Relaxed surfaces of CaCd4Te5 (P3m1)

Miller indices refer to the conventional cell with roughly a = 4.6 Å, c = 38.6 Å. A slab's termination, or an adsorbate's site, needn't be the most stable one. Unless it was free, the lattice is the bulk crystal's, which may come from another functional.

A (11-20) slab (10 Ca, 40 Cd and 50 Te atoms), relaxed in PBEsol:
100
Lattice="8.0172 0 0 0 38.5579 0 0 0 24.2774" pbc="T T F"
Te 2.883 6.786 6.951
Te 2.951 37.409 6.972
Te 7.853 3.124 7.329
Ca 0.32 0.156 7.412
Ca 0.225 8.037 7.404
Te 7.859 11.027 7.377
Te 2.743 14.779 7.427
Te 7.904 18.57 7.431
Te 2.767 22.358 7.434
Te 7.934 26.157 7.434
Te 2.815 29.923 7.421
Te 7.964 33.704 7.399
Cd 2.193 4.366 8.016
Cd 2.3 34.978 8.046
Cd 2.173 12.207 8.192
Cd 0.412 15.988 8.205
Cd 2.215 19.782 8.211
Cd 0.443 23.578 8.213
Cd 2.253 27.355 8.21
Cd 0.487 31.134 8.19
Te 6.779 6.723 9.63
Ca 3.969 7.782 9.576
Te 6.853 37.401 9.628
Ca 4.041 38.469 9.569
Cd 6.629 3.878 9.733
Te 3.904 3.013 9.793
Te 3.978 10.876 9.85
Cd 6.671 11.829 9.773
Cd 3.926 15.64 9.799
Cd 6.732 19.434 9.808
Cd 3.945 23.226 9.807
Cd 6.759 27.035 9.805
Cd 3.973 30.838 9.787
Te 4.047 33.694 9.827
Cd 6.76 34.559 9.765
Te 6.608 14.69 9.856
Te 4.041 18.493 9.864
Te 6.635 22.288 9.868
Te 4.075 26.078 9.873
Te 6.664 29.888 9.865
Te 7.905 3.04 12.139
Cd 2.59 3.929 12.139
Te 2.752 6.747 12.139
Ca 7.976 7.861 12.139
Te 7.966 10.936 12.139
Cd 2.636 11.858 12.139
Te 2.634 14.702 12.139
Cd 7.963 15.619 12.139
Te 0.002 18.476 12.139
Cd 2.676 19.428 12.139
Te 2.65 22.281 12.139
Cd 7.997 23.239 12.139
Te 0.037 26.091 12.139
Cd 2.712 27.043 12.139
Te 2.694 29.897 12.139
Cd 0.013 30.832 12.139
Te 0.023 33.683 12.139
Cd 2.712 34.601 12.139
Te 2.836 37.428 12.139
Ca 0.038 38.53 12.139
Te 3.978 10.876 14.428
Te 6.608 14.69 14.422
Te 4.041 18.493 14.413
Te 6.635 22.288 14.41
Te 4.075 26.078 14.404
Te 6.664 29.888 14.413
Te 3.904 3.013 14.485
Cd 6.629 3.878 14.545
Cd 6.671 11.829 14.504
Cd 3.926 15.64 14.478
Cd 6.732 19.434 14.469
Cd 3.945 23.226 14.47
Cd 6.759 27.035 14.473
Cd 3.973 30.838 14.49
Te 4.047 33.694 14.451
Cd 6.76 34.559 14.512
Te 6.779 6.723 14.647
Te 6.853 37.401 14.649
Ca 3.969 7.782 14.701
Ca 4.041 38.469 14.708
Cd 2.173 12.207 16.086
Cd 0.412 15.988 16.073
Cd 2.215 19.782 16.067
Cd 0.443 23.578 16.065
Cd 2.253 27.355 16.067
Cd 0.487 31.134 16.087
Cd 2.3 34.978 16.231
Cd 2.193 4.366 16.261
Te 7.904 18.57 16.846
Te 2.767 22.358 16.843
Te 7.934 26.157 16.844
Ca 0.32 0.156 16.866
Te 7.853 3.124 16.948
Ca 0.225 8.037 16.874
Te 7.859 11.027 16.9
Te 2.743 14.779 16.851
Te 2.815 29.923 16.856
Te 7.964 33.704 16.878
Te 2.883 6.786 17.326
Te 2.951 37.409 17.305

A (10-10) slab (6 Ca, 24 Cd and 30 Te atoms), relaxed in PBEsol with the first 20 atoms held:
60
Lattice="4.6287 0 0 0 38.5579 0 0 0 24.3734" pbc="T T F"
Ca 2.314 0 11.519
Te 2.314 3.073 11.519
Ca 2.314 8.097 11.519
Te 2.314 11.17 11.519
Cd 2.314 15.836 11.519
Te 2.314 18.654 11.519
Cd 2.314 23.293 11.519
Te 2.314 26.111 11.519
Cd 2.314 30.75 11.519
Te 2.314 33.567 11.519
Cd 0 4.018 12.855
Te 0 6.819 12.855
Cd 0 12.118 12.855
Te 0 14.93 12.855
Cd 0 19.565 12.855
Te 0 22.383 12.855
Cd 0 27.021 12.855
Te 0 29.839 12.855
Cd 0 34.472 12.855
Te 0 37.278 12.855
Te 0 3.478 7.327
Te 0 11.38 7.303
Te 0 18.798 7.36
Te 0 26.322 7.367
Te 0 33.871 7.415
Ca 0 8.44 7.665
Ca 0 0.559 7.813
Cd 0 16.251 8.263
Cd 0 23.777 8.261
Cd 0 31.316 8.288
Te 2.314 6.945 8.731
Te 2.314 37.481 8.681
Cd 2.314 4.016 8.819
Cd 2.314 11.901 8.78
Cd 2.314 19.437 8.801
Cd 2.314 26.951 8.818
Te 2.314 29.865 8.841
Te 2.314 14.837 8.885
Te 2.314 22.351 8.861
Cd 2.314 34.546 8.852
Te 0 3.028 15.506
Te 0 10.995 15.473
Te 0 18.59 15.509
Te 0 26.105 15.519
Cd 0 30.744 15.547
Te 0 33.655 15.54
Cd 0 15.681 15.572
Cd 0 23.198 15.562
Ca 0 38.399 15.725
Ca 0 7.817 15.753
Cd 2.314 12.444 16.092
Cd 2.314 20.015 16.122
Cd 2.314 27.543 16.103
Cd 2.314 4.473 16.193
Cd 2.314 35.095 16.194
Te 2.314 14.984 16.998
Te 2.314 22.56 17.01
Te 2.314 30.089 16.987
Te 2.314 6.873 17.393
Te 2.314 37.503 17.383

A (11-21) slab (10 Ca, 40 Cd and 50 Te atoms), relaxed in PBEsol with the first 36 atoms held:
100
Lattice="8.0172 0 0 4.0086 38.6273 0 0 0 26.3869" pbc="T T F"
Te 4.009 33.368 11.162
Cd 6.681 34.271 11.216
Te 6.681 37.072 11.384
Ca 4.009 38.35 11.461
Te 8.017 2.79 11.645
Cd 2.672 3.733 11.702
Te 2.672 6.53 11.87
Ca 8.017 7.805 11.946
Te 8.017 10.872 12.13
Cd 2.672 11.819 12.187
Te 2.672 14.626 12.356
Cd 8.017 15.531 12.41
Te 8.017 18.343 12.579
Cd 2.672 19.253 12.633
Te 2.672 22.065 12.802
Cd 8.017 22.974 12.857
Te 8.017 25.787 13.026
Cd 10.69 26.695 13.08
Te 10.69 29.508 13.249
Cd 8.017 30.417 13.304
Te 8.017 33.23 13.472
Cd 10.69 34.133 13.527
Te 10.69 36.934 13.695
Ca 8.017 38.211 13.771
Te 4.009 2.652 13.956
Cd 6.681 3.595 14.012
Te 6.681 6.391 14.18
Ca 4.009 7.666 14.256
Te 4.009 10.733 14.441
Cd 6.681 11.68 14.497
Te 6.681 14.487 14.666
Cd 4.009 15.392 14.72
Te 4.009 18.205 14.889
Cd 6.681 19.114 14.944
Te 6.681 21.927 15.112
Cd 4.009 22.835 15.167
Te 2.784 14.788 7.622
Te 7.951 18.631 7.851
Te 8.728 10.029 8.113
Te 2.798 22.363 8.083
Cd 2.352 12.174 8.317
Te 7.903 26.108 8.293
Cd 8.506 16.02 8.488
Te 10.806 29.86 8.503
Cd 2.275 19.742 8.732
Te 7.936 33.658 8.799
Te 10.929 37.411 8.8
Cd 8.476 23.497 8.93
Cd 10.237 27.252 9.136
Ca 8.227 38.548 9.261
Te 3.958 2.89 9.38
Ca 3.466 8.24 9.448
Cd 8.493 31.037 9.37
Te 6.346 7.024 9.503
Cd 7.071 11.686 9.64
Cd 10.284 34.882 9.563
Te 4.337 11.069 9.996
Te 6.751 14.561 10.046
Cd 4.041 15.474 10.019
Cd 6.149 4.408 10.146
Te 4.063 18.354 10.335
Cd 6.729 19.321 10.255
Te 6.651 22.161 10.54
Cd 3.965 23.087 10.499
Cd 6.743 26.828 10.717
Te 4.045 25.922 10.753
Cd 3.951 30.536 10.936
Te 6.661 29.663 10.961
Te 4.055 25.676 15.302
Cd 6.746 26.579 15.426
Te 6.641 29.425 15.542
Cd 3.942 30.342 15.646
Te 4.031 33.205 15.813
Cd 6.767 34.022 15.876
Te 8.117 2.308 16.154
Cd 2.664 3.554 16.219
Cd 2.114 11.84 16.161
Te 6.834 36.873 16.204
Ca 3.983 37.801 16.266
Cd 8.505 15.649 16.411
Cd 2.192 19.383 16.632
Te 2.651 6.332 16.681
Ca 7.836 7.505 16.764
Te 7.824 10.551 16.824
Cd 8.505 23.105 16.848
Te 2.802 14.357 17.04
Cd 10.255 26.829 17.052
Te 7.864 18.162 17.3
Cd 8.475 30.566 17.287
Te 2.837 21.894 17.527
Cd 10.28 34.368 17.647
Te 7.909 25.621 17.768
Cd 6.564 3.581 17.981
Te 10.82 29.35 17.988
Te 7.923 33.087 18.237
Ca 8.285 38.078 18.468
Te 4.003 2.487 18.599
Te 10.894 36.763 18.865
Ca 3.97 5.427 19.146
Te 6.875 5.954 19.274

A (10-11) slab (6 Ca, 24 Cd and 30 Te atoms), relaxed in PBEsol with the first 23 atoms held:
60
Lattice="4.6287 0 0 2.3144 38.7657 0 0 0 27.8605" pbc="T T F"
Cd 2.314 15.337 11.98
Cd 4.629 3.444 12.087
Te 2.314 18.14 12.271
Te 4.629 6.23 12.376
Cd 2.314 22.754 12.751
Cd 4.629 11.5 12.924
Te 2.314 25.556 13.042
Te 4.629 14.297 13.215
Cd 2.314 30.171 13.522
Cd 4.629 18.907 13.694
Te 2.314 32.973 13.813
Te 4.629 21.71 13.986
Ca 2.314 37.936 14.329
Cd 4.629 26.324 14.465
Te 4.629 2.228 14.647
Te 4.629 29.126 14.757
Ca 4.629 7.224 15.166
Cd 4.629 33.734 15.236
Te 4.629 10.281 15.484
Te 4.629 36.525 15.526
Cd 4.629 14.922 15.967
Cd 2.314 3.029 16.074
Te 4.629 17.725 16.258
Te 4.629 18.153 8.221
Te 4.629 9.282 8.652
Cd 4.629 15.499 8.92
Te 4.629 26.03 8.936
Cd 2.314 10.791 9.347
Te 2.314 13.987 9.408
Cd 2.314 18.955 9.576
Cd 4.629 23.393 9.554
Te 4.629 33.611 9.748
Te 2.314 21.901 10.025
Cd 4.629 30.98 10.349
Cd 2.314 26.585 10.411
Ca 4.629 38.711 10.547
Te 2.314 2.87 10.586
Ca 2.314 7.607 10.705
Te 2.314 29.486 10.781
Cd 2.314 34.176 11.233
Te 2.314 37.07 11.424
Te 2.314 10.299 12.126
Cd 2.314 11.618 16.267
Te 2.314 5.805 16.661
Cd 4.629 22.248 16.756
Cd 2.314 19.069 17.009
Te 4.629 25.149 17.024
Te 2.314 14.099 17.337
Cd 4.629 29.705 17.525
Cd 2.314 26.508 17.76
Te 4.629 32.622 17.824
Te 2.314 21.509 18.154
Te 2.314 1.453 18.525
Ca 4.629 37.02 18.528
Cd 2.314 33.909 18.71
Te 2.314 28.95 18.911
Ca 2.314 4.78 19.484
Cd 4.629 2.255 19.867
Te 2.314 36.16 20.193
Te 4.629 4.492 21.351
